Relaxed structures from a DFT study of CH2NC adsorbed on Ru/Si-terminated CsCl-type RuSi(110)

They can include metastable forms and reference structures, such as a clean host or a free molecule. Learned potentials proposed many of the starting structures, and made any amorphous part.

A slab (C2H2NRu32Si32), relaxed in rev-vdW-DF2 with the first 32 atoms held:
69
Lattice="10.1525 0 0 -3.3842 9.5719 0 0 0 22.5" pbc="T T F"
Ru 0.846 1.196 6
Si 3.384 1.196 6
Ru 5.922 1.196 6
Si 8.46 1.196 6
Si 0 3.59 6
Ru 2.538 3.59 6
Si 5.076 3.59 6
Ru 7.614 3.59 6
Ru -0.846 5.982 6
Si 1.692 5.982 6
Ru 4.23 5.982 6
Si 6.768 5.982 6
Si -1.692 8.375 6
Ru 0.846 8.375 6
Si 3.384 8.375 6
Ru 5.922 8.375 6
Si 0 0 8.072
Ru 2.538 0 8.072
Si 5.076 0 8.072
Ru 7.614 0 8.072
Ru -0.846 2.393 8.072
Si 1.692 2.393 8.072
Ru 4.23 2.393 8.072
Si 6.768 2.393 8.072
Si -1.692 4.786 8.072
Ru 0.846 4.786 8.072
Si 3.384 4.786 8.072
Ru 5.922 4.786 8.072
Ru -2.538 7.179 8.072
Si 0 7.179 8.072
Ru 2.538 7.179 8.072
Si 5.076 7.179 8.072
Ru 0.866 1.183 10.133
Ru 5.921 1.196 10.102
Ru 2.534 3.595 10.08
Ru 7.664 3.554 10.117
Ru -0.846 5.984 10.102
Ru 4.231 5.982 10.076
Ru 0.789 8.416 10.13
Ru 5.916 8.377 10.08
Si 3.403 1.211 10.197
Si 8.444 1.193 10.215
Si -0.002 3.606 10.215
Si 5.083 3.592 10.174
Si 1.692 5.991 10.175
Si 6.768 5.975 10.174
Si -1.7 8.353 10.197
Si 3.377 8.372 10.175
Ru 4.236 2.431 12.129
Si 1.73 2.473 12.123
Ru 0.867 4.827 12.136
Ru 5.936 4.777 12.107
Ru 2.536 7.18 12.11
Ru 7.581 7.16 12.129
Ru 4.199 9.539 12.136
Si 6.705 9.51 12.123
Ru 2.53 0.005 12.296
Ru -0.798 2.359 12.254
Si 6.798 2.394 12.281
Si -1.683 4.757 12.281
Si 3.424 4.84 12.326
Si 5.039 7.124 12.326
Si -0.004 7.194 12.285
Si 1.677 9.57 12.285
C 1.702 0.59 13.993
C -0.286 1.997 14.418
N 0.876 1.174 14.632
H 8.998 1.518 14.89
H -0.122 2.976 14.89

A slab (C2H2NRu32Si32), relaxed in rev-vdW-DF2 with the first 32 atoms held:
69
Lattice="10.1525 0 0 -3.3842 9.5719 0 0 0 22.5" pbc="T T F"
Ru 0.846 1.196 6
Si 3.384 1.196 6
Ru 5.922 1.196 6
Si 8.46 1.196 6
Si 0 3.59 6
Ru 2.538 3.59 6
Si 5.076 3.59 6
Ru 7.614 3.59 6
Ru -0.846 5.982 6
Si 1.692 5.982 6
Ru 4.23 5.982 6
Si 6.768 5.982 6
Si -1.692 8.375 6
Ru 0.846 8.375 6
Si 3.384 8.375 6
Ru 5.922 8.375 6
Si 0 0 8.072
Ru 2.538 0 8.072
Si 5.076 0 8.072
Ru 7.614 0 8.072
Ru -0.846 2.393 8.072
Si 1.692 2.393 8.072
Ru 4.23 2.393 8.072
Si 6.768 2.393 8.072
Si -1.692 4.786 8.072
Ru 0.846 4.786 8.072
Si 3.384 4.786 8.072
Ru 5.922 4.786 8.072
Ru -2.538 7.179 8.072
Si 0 7.179 8.072
Ru 2.538 7.179 8.072
Si 5.076 7.179 8.072
Ru 5.908 1.208 10.077
Ru 2.537 3.58 10.079
Ru 7.592 3.604 10.082
Ru -0.868 5.989 10.105
Ru 4.234 5.991 10.087
Ru 0.858 8.367 10.088
Ru 0.844 1.173 10.161
Si 3.396 1.208 10.153
Si 8.423 1.222 10.169
Si -0.001 3.599 10.16
Si 5.074 3.593 10.177
Si 1.702 5.976 10.182
Si 6.769 5.98 10.193
Si -1.67 8.384 10.175
Si 3.376 8.375 10.164
Ru 5.961 8.369 10.158
Ru 7.531 0.001 12.111
Ru 4.21 2.382 12.117
Ru 9.267 2.478 12.111
Ru 0.864 4.743 12.119
Ru 5.903 4.802 12.126
Ru 2.57 7.172 12.134
Si 6.753 2.401 12.242
Si 3.376 4.769 12.243
Ru -2.408 7.127 12.22
Si 0.11 7.102 12.215
Si 5.087 7.191 12.219
Ru -0.738 9.488 12.173
Si 9.9 0.2 12.3
Si 1.681 2.35 12.256
Si -1.674 4.794 12.326
Si 1.681 9.555 12.365
C -2.328 8.979 13.349
N -2.469 7.928 14.18
C -2.575 7.733 15.443
H 7.461 6.714 15.81
H -2.539 8.579 16.135

A slab (C2H2NRu32Si32), relaxed in rev-vdW-DF2 with the first 32 atoms held:
69
Lattice="10.1525 0 0 -3.3842 9.5719 0 0 0 22.5" pbc="T T F"
Ru 0.846 1.196 6
Si 3.384 1.196 6
Ru 5.922 1.196 6
Si 8.46 1.196 6
Si 0 3.59 6
Ru 2.538 3.59 6
Si 5.076 3.59 6
Ru 7.614 3.59 6
Ru -0.846 5.982 6
Si 1.692 5.982 6
Ru 4.23 5.982 6
Si 6.768 5.982 6
Si -1.692 8.375 6
Ru 0.846 8.375 6
Si 3.384 8.375 6
Ru 5.922 8.375 6
Si 0 0 8.072
Ru 2.538 0 8.072
Si 5.076 0 8.072
Ru 7.614 0 8.072
Ru -0.846 2.393 8.072
Si 1.692 2.393 8.072
Ru 4.23 2.393 8.072
Si 6.768 2.393 8.072
Si -1.692 4.786 8.072
Ru 0.846 4.786 8.072
Si 3.384 4.786 8.072
Ru 5.922 4.786 8.072
Ru -2.538 7.179 8.072
Si 0 7.179 8.072
Ru 2.538 7.179 8.072
Si 5.076 7.179 8.072
Ru 0.818 1.212 10.078
Ru 5.922 1.182 10.075
Ru 2.515 3.595 10.11
Ru 7.619 3.598 10.087
Ru 4.242 5.969 10.086
Si 3.395 8.382 10.149
Ru 5.907 8.385 10.071
Si 3.388 1.203 10.15
Si 8.454 1.195 10.174
Si 0 3.586 10.204
Si 5.096 3.58 10.178
Ru -0.795 5.962 10.178
Si 1.71 5.986 10.192
Si 6.763 5.982 10.166
Ru 0.845 8.348 10.164
Si -1.731 8.401 10.167
Ru 2.493 0.102 12.101
Ru 4.251 2.357 12.104
Ru 9.27 2.393 12.126
Ru 5.962 4.779 12.133
Ru 7.528 7.189 12.106
Ru 4.201 9.544 12.115
Si 6.755 2.367 12.245
Si 3.509 4.725 12.192
Si -1.677 4.788 12.229
Ru 2.641 7.084 12.19
Si 6.743 9.571 12.248
Si 1.709 2.389 12.272
Ru 0.979 4.707 12.273
Si -0.251 7.423 12.291
Si 1.672 9.535 12.273
Si 5.059 7.154 12.381
C 1.017 6.592 13.357
N 0.639 5.613 14.229
C 1.549 4.634 14.485
H 2.614 4.888 14.595
H 1.187 3.775 15.055

A slab (C2H2NRu32Si32), relaxed in rev-vdW-DF2 with the first 32 atoms held:
69
Lattice="10.1525 0 0 -3.3842 9.5719 0 0 0 22.5" pbc="T T F"
Ru 0.846 1.196 6
Si 3.384 1.196 6
Ru 5.922 1.196 6
Si 8.46 1.196 6
Si 0 3.59 6
Ru 2.538 3.59 6
Si 5.076 3.59 6
Ru 7.614 3.59 6
Ru -0.846 5.982 6
Si 1.692 5.982 6
Ru 4.23 5.982 6
Si 6.768 5.982 6
Si -1.692 8.375 6
Ru 0.846 8.375 6
Si 3.384 8.375 6
Ru 5.922 8.375 6
Si 0 0 8.072
Ru 2.538 0 8.072
Si 5.076 0 8.072
Ru 7.614 0 8.072
Ru -0.846 2.393 8.072
Si 1.692 2.393 8.072
Ru 4.23 2.393 8.072
Si 6.768 2.393 8.072
Si -1.692 4.786 8.072
Ru 0.846 4.786 8.072
Si 3.384 4.786 8.072
Ru 5.922 4.786 8.072
Ru -2.538 7.179 8.072
Si 0 7.179 8.072
Ru 2.538 7.179 8.072
Si 5.076 7.179 8.072
Ru 0.819 1.22 10.116
Ru 5.921 1.201 10.084
Ru 2.493 3.623 10.133
Ru 7.646 3.571 10.116
Ru -0.799 5.951 10.133
Si 1.718 6.019 10.147
Ru 4.233 5.978 10.085
Ru 0.84 8.377 10.085
Ru 5.927 8.376 10.084
Si 3.386 1.198 10.184
Si 8.447 1.177 10.192
Si -0.003 3.585 10.232
Si 5.076 3.591 10.181
Si 6.769 5.985 10.184
Si -1.691 8.376 10.181
Si 3.384 8.374 10.165
Ru 4.242 2.397 12.123
Ru 5.91 4.787 12.124
Ru -2.538 7.191 12.123
Ru 2.541 7.183 12.111
Ru 4.21 9.543 12.113
Ru -0.841 9.56 12.124
Si 1.722 2.358 12.227
Si 6.761 2.387 12.249
Si 8.418 4.802 12.227
Si 6.765 9.562 12.249
Si 5.066 0.005 12.282
Ru 9.286 2.363 12.251
Ru 0.854 4.797 12.303
Si 3.397 4.786 12.271
Si -0.005 7.191 12.27
Si 5.085 7.171 12.282
C 0.499 4.293 14.142
C 9.295 2.365 14.484
H -0.405 1.458 14.905
H 8.29 2.478 14.91
N -0.05 3.514 14.864

A slab (C2H2NRu32Si32), relaxed in rev-vdW-DF2 with the first 32 atoms held:
69
Lattice="10.1525 0 0 -3.3842 9.5719 0 0 0 22.5" pbc="T T F"
Ru 0.846 1.196 6
Si 3.384 1.196 6
Ru 5.922 1.196 6
Si 8.46 1.196 6
Si 0 3.59 6
Ru 2.538 3.59 6
Si 5.076 3.59 6
Ru 7.614 3.59 6
Ru -0.846 5.982 6
Si 1.692 5.982 6
Ru 4.23 5.982 6
Si 6.768 5.982 6
Si -1.692 8.375 6
Ru 0.846 8.375 6
Si 3.384 8.375 6
Ru 5.922 8.375 6
Si 0 0 8.072
Ru 2.538 0 8.072
Si 5.076 0 8.072
Ru 7.614 0 8.072
Ru -0.846 2.393 8.072
Si 1.692 2.393 8.072
Ru 4.23 2.393 8.072
Si 6.768 2.393 8.072
Si -1.692 4.786 8.072
Ru 0.846 4.786 8.072
Si 3.384 4.786 8.072
Ru 5.922 4.786 8.072
Ru -2.538 7.179 8.072
Si 0 7.179 8.072
Ru 2.538 7.179 8.072
Si 5.076 7.179 8.072
Ru 0.844 1.22 10.084
Ru 5.939 1.223 10.054
Ru 2.542 3.59 10.102
Ru 7.639 3.617 10.087
Ru -0.814 5.996 10.149
Ru 4.255 5.987 10.061
Si 6.745 5.963 10.147
Ru 5.909 8.411 10.07
Si 3.392 1.179 10.177
Si 8.454 1.205 10.172
Si -0.007 3.581 10.171
Si 5.082 3.576 10.171
Si 1.704 5.961 10.185
Si -1.738 8.403 10.159
Ru 0.869 8.379 10.166
Si 3.377 8.375 10.187
Ru 2.459 0.049 12.126
Ru 7.563 0.023 12.111
Ru 4.246 2.333 12.122
Ru -0.851 2.413 12.123
Ru 5.933 4.75 12.123
Ru 2.701 7.044 12.14
Ru 7.48 7.153 12.088
Si 3.462 4.674 12.246
Ru 0.954 4.769 12.212
Si -0.327 7.279 12.191
Si 6.704 9.549 12.25
Si 1.687 2.431 12.301
Si 6.752 2.373 12.257
Si -1.686 4.788 12.267
Si 5.074 7.16 12.308
Si 1.639 9.513 12.526
C 0.946 6.537 13.352
N 1.745 7.285 14.072
C 1.443 8.653 14.395
H 0.469 8.775 14.893
H 2.245 9.113 14.989
